Relaxed structures: Fm-3m CsF(100) on F-43m InAs(100)

2 cells of CsF(100) on 2 of InAs(100), with [010] along [001]; the film is strained by +2.3% and +2.3% in the plane and −0.7% along its normal. The learned potential PET-MAD placed the film on the substrate, for up to three pairs of terminations. DFT then relaxed up to 6 Å on each side of the interface, with the rest of the substrate held and the rest of the film rigid, and the same atoms of each slab alone.

The strained slab of Fm-3m CsF(100) alone (14 Cs and 14 F atoms), relaxed in r2SCAN+rVV10:
28
Lattice="4.3047 4.3047 0 -4.3047 4.3047 0 0 0 32" pbc="T T F"
Cs -2.159 6.421 7.101
Cs 2.147 6.424 7.102
F -0.011 4.271 7.189
F -0.009 8.578 7.189
F -2.16 6.409 10.026
F 2.145 6.411 10.027
Cs -0.002 4.251 10.08
Cs -0.003 8.555 10.087
F 0.005 4.247 13.056
Cs -2.147 6.399 13.056
Cs 2.158 6.399 13.056
F 0.005 8.551 13.056
Cs 0.005 4.247 16.009
F -2.147 6.399 16.009
F 2.158 6.399 16.009
Cs 0.005 8.551 16.009
F 0.005 4.247 18.963
Cs -2.147 6.399 18.963
Cs 2.158 6.399 18.963
F 0.005 8.551 18.963
Cs 0.014 4.255 21.923
Cs 0.014 8.56 21.923
F -2.154 6.402 21.977
F 2.151 6.402 21.977
F 0.001 4.245 24.804
F 0.001 8.549 24.804
Cs -2.149 6.4 24.899
Cs 2.156 6.4 24.899

The interface (16 As, 14 Cs, 14 F and 16 In atoms), relaxed in r2SCAN+rVV10:
60
Lattice="4.3047 4.3047 0 -4.3047 4.3047 0 0 0 60.48" pbc="T T F"
As 2.148 4.309 7.428
In 2.151 2.656 9.344
In 2.152 5.948 9.358
As 0.004 2.158 10.798
As -0.005 6.462 10.797
In -4.281 4.311 12.346
In -0.024 4.31 12.346
As -2.152 4.305 13.858
As 2.152 4.305 13.858
In -2.152 2.152 15.38
In 2.152 2.152 15.38
As 0 2.152 16.902
As 0 6.457 16.902
In 0 0 18.424
In 0 4.305 18.424
As -2.152 4.305 19.946
As 2.152 4.305 19.946
In -2.152 2.152 21.468
In 2.152 2.152 21.468
As 0 2.152 22.989
As 0 6.457 22.989
In 0 0 24.511
In 0 4.305 24.511
As -2.152 4.305 26.033
As 2.152 4.305 26.033
In 2.146 6.44 27.548
In 2.147 2.172 27.56
As -0.017 2.147 29.09
As 0.002 6.439 29.091
In -3.74 4.29 30.507
In -0.61 4.289 30.521
As -2.188 4.42 32.533
Cs -0.11 2.28 34.929
Cs -0.111 6.606 34.923
F 2.032 4.438 35.034
F -2.259 4.451 35.021
F -0.145 2.317 37.863
Cs -2.291 4.475 37.916
Cs 2.009 4.473 37.898
F -0.143 6.625 37.862
Cs -0.151 2.325 40.84
F -2.304 4.477 40.84
F 2.001 4.477 40.84
Cs -0.151 6.629 40.84
F -0.151 2.325 43.793
Cs -2.304 4.477 43.793
Cs 2.001 4.477 43.793
F -0.151 6.629 43.793
Cs -0.151 2.325 46.747
F -2.304 4.477 46.747
F 2.001 4.477 46.747
Cs -0.151 6.629 46.747
Cs -2.295 4.486 49.707
Cs 2.01 4.486 49.707
F -0.159 2.328 49.761
F -0.159 6.633 49.761
F -2.308 4.475 52.588
F 1.996 4.475 52.588
Cs -0.153 2.325 52.683
Cs -0.153 6.63 52.683
